Relaxed crystal structures

C2H5O2N (P31), relaxed in r2SCAN+rVV10:
{"group": "P3_1", "cell": {"a": 6.886, "c": 5.456}, "sites": [["C", "3a", -0.0023, 0.3924, 0], ["C", "3a", 0.4262, 0.0285, 0.9434], ["H", "3a", 0.0183, 0.2509, 0.5934], ["H", "3a", 0.0757, 0.5667, 0.3501], ["H", "3a", 0.0978, 0.8051, 0.0226], ["H", "3a", 0.1547, 0.074, 0.0124], ["H", "3a", 0.5477, 0.2035, 0.9841], ["O", "3a", 0.0143, 0.2321, 0.9109], ["O", "3a", 0.456, 0.4484, 0.2118], ["N", "3a", 0.0298, 0.2445, 0.402]]}

K5Au(CN)4 (R3m), relaxed in r2SCAN+rVV10:
{"group": "R3m", "cell": {"a": 4.275, "c": 64.304}, "sites": [["Au", "3a", 0, 0, 0], ["K", "3a", 0, 0, 0.699], ["K", "3a", 0, 0, 0.0992], ["K", "3a", 0, 0, 0.4993], ["K", "3a", 0, 0, 0.8996], ["K", "3a", 0, 0, 0.2998], ["C", "3a", 0, 0, 0.3928], ["N", "3a", 0, 0, 0.411], ["C", "3a", 0, 0, 0.793], ["N", "3a", 0, 0, 0.8112], ["C", "3a", 0, 0, 0.1932], ["N", "3a", 0, 0, 0.2113], ["C", "3a", 0, 0, 0.5934], ["N", "3a", 0, 0, 0.6116]]}

K3MgBiCN2 (P3m1), relaxed in r2SCAN+rVV10:
{"group": "P3m1", "cell": {"a": 4.927, "c": 9.34}, "sites": [["Bi", "1a", 0, 0, 0], ["Mg", "1b", "1/3", "2/3", 0.0806], ["N", "1b", "1/3", "2/3", 0.3037], ["C", "1b", "1/3", "2/3", 0.4354], ["N", "1b", "1/3", "2/3", 0.5681], ["K", "1c", "2/3", "1/3", 0.2661], ["K", "1a", 0, 0, 0.5678], ["K", "1c", "2/3", "1/3", 0.7961]]}

KBa2SnSbH2(CN2) (P3m1), relaxed in r2SCAN+rVV10:
{"group": "P3m1", "cell": {"a": 4.397, "c": 15.204}, "sites": [["Sn", "1a", 0, 0, 0], ["Sb", "1b", "1/3", "2/3", 0.0958], ["Ba", "1c", "2/3", "1/3", 0.2608], ["N", "1a", 0, 0, 0.327], ["C", "1a", 0, 0, 0.4094], ["N", "1a", 0, 0, 0.4893], ["Ba", "1b", "1/3", "2/3", 0.5835], ["H", "1c", "2/3", "1/3", 0.6263], ["H", "1b", "1/3", "2/3", 0.7552], ["K", "1c", "2/3", "1/3", 0.8048]]}

KBa2SnBiH2(CN2) (P3m1), relaxed in r2SCAN+rVV10:
{"group": "P3m1", "cell": {"a": 4.444, "c": 15.088}, "sites": [["Sn", "1a", 0, 0, 0], ["Bi", "1b", "1/3", "2/3", 0.1006], ["Ba", "1c", "2/3", "1/3", 0.2671], ["H", "1a", 0, 0, 0.3158], ["H", "1c", "2/3", "1/3", 0.4329], ["Ba", "1a", 0, 0, 0.5127], ["N", "1b", "1/3", "2/3", 0.5763], ["C", "1b", "1/3", "2/3", 0.6595], ["N", "1b", "1/3", "2/3", 0.7401], ["K", "1c", "2/3", "1/3", 0.804]]}

Li4Tl(CN2)2(NH2) (Cmm2), relaxed in r2SCAN+rVV10:
{"group": "Cmm2", "cell": {"a": 5.156, "b": 5.003, "c": 12.957}, "sites": [["Tl", "2a", 0, 0, 0], ["N", "2b", 0, 0.5, 0.0853], ["C", "2b", 0, 0.5, 0.1801], ["N", "2b", 0, 0.5, 0.2752], ["Li", "4c", 0.25, 0.25, 0.3495], ["N", "2a", 0, 0, 0.4248], ["C", "2a", 0, 0, 0.5194], ["N", "2a", 0, 0, 0.6141], ["Li", "4c", 0.25, 0.25, 0.6873], ["N", "2b", 0, 0.5, 0.7687], ["H", "4e", 0, 0.3442, 0.82]]}

NaBiSnB12C7N12H16 (P1), relaxed in r2SCAN+rVV10:
{"group": "P1", "cell": {"a": 4.334, "b": 4.332, "c": 30.563, "alpha": 90.27, "beta": 89.43, "gamma": 120.01}, "sites": [["Sn", "1a", 0.0578, 0.0075, -0.0052], ["Bi", "1a", 0.3876, 0.6742, 0.0471], ["Na", "1a", 0.717, 0.341, 0.1032], ["B", "1a", 0.3472, 0.0015, 0.2036], ["B", "1a", 0.0145, 0.3352, 0.2037], ["B", "1a", 0.6806, 0.6687, 0.2036], ["N", "1a", 0.6809, 0.0022, 0.2034], ["N", "1a", 0.0137, 0.6681, 0.2033], ["N", "1a", 0.3477, 0.335, 0.2035], ["N", "1a", 0.3408, 0.0011, 0.3106], ["N", "1a", 0.0074, 0.3345, 0.3106], ["N", "1a", 0.6741, 0.6678, 0.3106], ["B", "1a", 0.674, 0.0011, 0.3108], ["B", "1a", 0.0074, 0.6678, 0.3108], ["B", "1a", 0.3407, 0.3345, 0.3108], ["B", "1a", 0.3334, -0.0003, 0.4177], ["B", "1a", 0.0001, 0.3331, 0.4177], ["B", "1a", 0.6668, 0.6664, 0.4177], ["N", "1a", 0.6667, -0.0003, 0.4175], ["N", "1a", 0.0001, 0.6664, 0.4175], ["N", "1a", 0.3334, 0.3331, 0.4175], ["N", "1a", 0.3258, -0.0014, 0.5247], ["N", "1a", -0.0074, 0.3319, 0.5243], ["N", "1a", 0.6591, 0.6653, 0.5247], ["B", "1a", 0.6592, -0.0013, 0.5247], ["B", "1a", -0.0075, 0.6652, 0.5247], ["B", "1a", 0.3256, 0.3319, 0.5247], ["C", "1a", 0.7973, 0.3338, 0.6343], ["C", "1a", 0.6116, 0.3337, 0.6768], ["C", "1a", 0.8073, 0.3335, 0.7179], ["C", "1a", 0.6145, 0.3332, 0.7598], ["C", "1a", 0.8041, 0.3324, 0.8014], ["C", "1a", 0.6066, 0.3322, 0.8429], ["C", "1a", 0.792, 0.3285, 0.8847], ["H", "1a", 0.6442, 0.3338, 0.6061], ["H", "1a", 0.0641, 0.5692, 0.6317], ["H", "1a", 0.8287, 0.0984, 0.6317], ["H", "1a", 0.5745, 0.5665, 0.6775], ["H", "1a", 0.3416, 0.101, 0.6775], ["H", "1a", 0.0774, 0.5667, 0.7175], ["H", "1a", 0.8441, 0.1002, 0.7175], ["H", "1a", 0.5777, 0.5665, 0.7599], ["H", "1a", 0.3442, 0.1003, 0.7599], ["H", "1a", 0.0744, 0.5652, 0.8015], ["H", "1a", 0.8403, 0.0988, 0.8015], ["H", "1a", 0.5714, 0.5662, 0.8427], ["H", "1a", 0.3361, 0.1005, 0.8424], ["H", "1a", 0.0593, 0.5626, 0.887], ["H", "1a", 0.8214, 0.0921, 0.8865], ["H", "1a", 0.6411, 0.3273, 0.9137]]}

YBiB15C11N15H26Te3 (P1), relaxed in r2SCAN+rVV10:
{"group": "P1", "cell": {"a": 4.331, "b": 4.329, "c": 45.309, "alpha": 90.01, "beta": 90.07, "gamma": 120.01}, "sites": [["Te", "1a", 0.0364, 0.0029, 0.0011], ["Bi", "1a", 0.3713, 0.67, 0.039], ["Te", "1a", 0.7042, 0.3376, 0.0858], ["Y", "1a", 0.0386, 0.0048, 0.13], ["Te", "1a", 0.3724, 0.6721, 0.1653], ["C", "1a", 0.8, 0.3407, 0.2374], ["C", "1a", 0.6049, 0.3359, 0.2654], ["C", "1a", 0.7964, 0.335, 0.2936], ["C", "1a", 0.5987, 0.3337, 0.3214], ["C", "1a", 0.7836, 0.3332, 0.35], ["H", "1a", 0.6552, 0.3433, 0.2177], ["H", "1a", 0.0666, 0.577, 0.2365], ["H", "1a", 0.8335, 0.1065, 0.2359], ["H", "1a", 0.5661, 0.5678, 0.2657], ["H", "1a", 0.3356, 0.1019, 0.2654], ["H", "1a", 0.0664, 0.5687, 0.2938], ["H", "1a", 0.8337, 0.102, 0.2937], ["H", "1a", 0.5611, 0.5664, 0.3211], ["H", "1a", 0.3289, 0.1005, 0.3209], ["H", "1a", 0.05, 0.5693, 0.3517], ["H", "1a", 0.8156, 0.0981, 0.3515], ["H", "1a", 0.6297, 0.332, 0.3691], ["B", "1a", 0.3287, -0.005, 0.425], ["B", "1a", -0.0046, 0.3285, 0.4249], ["B", "1a", 0.6622, 0.6619, 0.425], ["N", "1a", 0.6621, -0.0049, 0.425], ["N", "1a", -0.0046, 0.6618, 0.425], ["N", "1a", 0.3288, 0.3285, 0.4249], ["N", "1a", 0.3313, -0.0042, 0.4972], ["N", "1a", -0.002, 0.3291, 0.4972], ["N", "1a", 0.6646, 0.6624, 0.4972], ["B", "1a", 0.6646, -0.0042, 0.4972], ["B", "1a", -0.0021, 0.6624, 0.4972], ["B", "1a", 0.3313, 0.3291, 0.4972], ["B", "1a", 0.3328, -0.0035, 0.5693], ["B", "1a", -0.0005, 0.3298, 0.5693], ["B", "1a", 0.6662, 0.6631, 0.5693], ["N", "1a", 0.6661, -0.0035, 0.5693], ["N", "1a", -0.0005, 0.6631, 0.5693], ["N", "1a", 0.3328, 0.3298, 0.5693], ["N", "1a", 0.3334, -0.0028, 0.6413], ["N", "1a", 0.0001, 0.3305, 0.6413], ["N", "1a", 0.6668, 0.6639, 0.6413], ["B", "1a", 0.6667, -0.0028, 0.6413], ["B", "1a", 0.0001, 0.6639, 0.6413], ["B", "1a", 0.3334, 0.3305, 0.6413], ["B", "1a", 0.3333, -0.0016, 0.7136], ["B", "1a", -0.0001, 0.3319, 0.7136], ["B", "1a", 0.6668, 0.6654, 0.7135], ["N", "1a", 0.6666, -0.0015, 0.7136], ["N", "1a", 0, 0.6652, 0.7136], ["N", "1a", 0.3333, 0.3319, 0.7137], ["C", "1a", 0.7825, 0.3408, 0.7885], ["C", "1a", 0.5999, 0.3411, 0.8172], ["C", "1a", 0.8002, 0.3416, 0.8448], ["C", "1a", 0.613, 0.3411, 0.8732], ["C", "1a", 0.8115, 0.3411, 0.901], ["C", "1a", 0.6221, 0.3368, 0.9294], ["H", "1a", 0.6275, 0.3399, 0.7694], ["H", "1a", 0.0489, 0.5767, 0.7868], ["H", "1a", 0.8141, 0.1055, 0.7868], ["H", "1a", 0.5626, 0.5739, 0.8177], ["H", "1a", 0.33, 0.108, 0.8177], ["H", "1a", 0.0703, 0.5752, 0.8445], ["H", "1a", 0.8376, 0.1086, 0.8445], ["H", "1a", 0.5754, 0.574, 0.8735], ["H", "1a", 0.343, 0.1074, 0.8735], ["H", "1a", 0.0806, 0.5754, 0.9008], ["H", "1a", 0.8506, 0.1094, 0.9005], ["H", "1a", 0.5878, 0.5705, 0.931], ["H", "1a", 0.3561, 0.0998, 0.9306], ["H", "1a", 0.7714, 0.3356, 0.9489]]}

LuBiB15C11N15H26Te3 (P1), relaxed in r2SCAN+rVV10:
{"group": "P1", "cell": {"a": 4.328, "b": 4.327, "c": 45.169, "alpha": 89.97, "beta": 90.12, "gamma": 120.01}, "sites": [["Te", "1a", 0.0331, 0.0017, 0.0011], ["Bi", "1a", 0.3684, 0.6687, 0.039], ["Te", "1a", 0.7017, 0.336, 0.0861], ["Lu", "1a", 0.0365, 0.0028, 0.1289], ["Te", "1a", 0.3707, 0.6699, 0.1628], ["C", "1a", 0.8019, 0.3406, 0.2352], ["C", "1a", 0.6071, 0.3357, 0.2633], ["C", "1a", 0.7988, 0.3345, 0.2916], ["C", "1a", 0.6014, 0.3332, 0.3195], ["C", "1a", 0.7865, 0.3326, 0.3481], ["H", "1a", 0.6568, 0.3435, 0.2154], ["H", "1a", 0.0686, 0.5769, 0.2343], ["H", "1a", 0.8353, 0.1062, 0.2337], ["H", "1a", 0.5683, 0.5678, 0.2636], ["H", "1a", 0.3375, 0.1016, 0.2633], ["H", "1a", 0.069, 0.5682, 0.2918], ["H", "1a", 0.8361, 0.1013, 0.2916], ["H", "1a", 0.5638, 0.566, 0.3191], ["H", "1a", 0.3313, 0.1, 0.319], ["H", "1a", 0.0532, 0.5686, 0.3498], ["H", "1a", 0.8182, 0.0972, 0.3497], ["H", "1a", 0.6328, 0.3318, 0.3673], ["B", "1a", 0.3296, -0.0003, 0.4232], ["B", "1a", -0.0037, 0.3332, 0.4231], ["B", "1a", 0.6631, 0.6666, 0.4232], ["N", "1a", 0.663, -0.0002, 0.4232], ["N", "1a", -0.0037, 0.6665, 0.4232], ["N", "1a", 0.3297, 0.3332, 0.423], ["N", "1a", 0.3317, 0.001, 0.4956], ["N", "1a", -0.0016, 0.3343, 0.4956], ["N", "1a", 0.665, 0.6677, 0.4956], ["B", "1a", 0.665, 0.001, 0.4956], ["B", "1a", -0.0017, 0.6677, 0.4956], ["B", "1a", 0.3317, 0.3343, 0.4956], ["B", "1a", 0.3326, 0.0022, 0.5679], ["B", "1a", -0.0007, 0.3355, 0.5679], ["B", "1a", 0.6659, 0.6689, 0.5679], ["N", "1a", 0.6659, 0.0022, 0.5679], ["N", "1a", -0.0008, 0.6689, 0.5679], ["N", "1a", 0.3326, 0.3355, 0.5679], ["N", "1a", 0.333, 0.0034, 0.6402], ["N", "1a", -0.0003, 0.3367, 0.6402], ["N", "1a", 0.6663, 0.67, 0.6402], ["B", "1a", 0.6663, 0.0034, 0.6402], ["B", "1a", -0.0004, 0.67, 0.6402], ["B", "1a", 0.333, 0.3367, 0.6402], ["B", "1a", 0.3333, 0.0053, 0.7127], ["B", "1a", -0.0001, 0.3388, 0.7127], ["B", "1a", 0.6668, 0.6723, 0.7127], ["N", "1a", 0.6666, 0.0055, 0.7127], ["N", "1a", 0, 0.6722, 0.7127], ["N", "1a", 0.3333, 0.3388, 0.7129], ["C", "1a", 0.7762, 0.3408, 0.7879], ["C", "1a", 0.5935, 0.3405, 0.8167], ["C", "1a", 0.794, 0.3406, 0.8444], ["C", "1a", 0.6067, 0.3396, 0.8729], ["C", "1a", 0.8053, 0.3391, 0.9007], ["C", "1a", 0.6158, 0.3342, 0.9292], ["H", "1a", 0.6215, 0.3411, 0.7688], ["H", "1a", 0.043, 0.5764, 0.7862], ["H", "1a", 0.807, 0.105, 0.7862], ["H", "1a", 0.5562, 0.5734, 0.8172], ["H", "1a", 0.3235, 0.1074, 0.8171], ["H", "1a", 0.0641, 0.5743, 0.8441], ["H", "1a", 0.8313, 0.1074, 0.844], ["H", "1a", 0.569, 0.5725, 0.8732], ["H", "1a", 0.3366, 0.1058, 0.8731], ["H", "1a", 0.0745, 0.5736, 0.9005], ["H", "1a", 0.8444, 0.1073, 0.9002], ["H", "1a", 0.5813, 0.568, 0.9309], ["H", "1a", 0.3497, 0.097, 0.9304], ["H", "1a", 0.7653, 0.333, 0.9488]]}
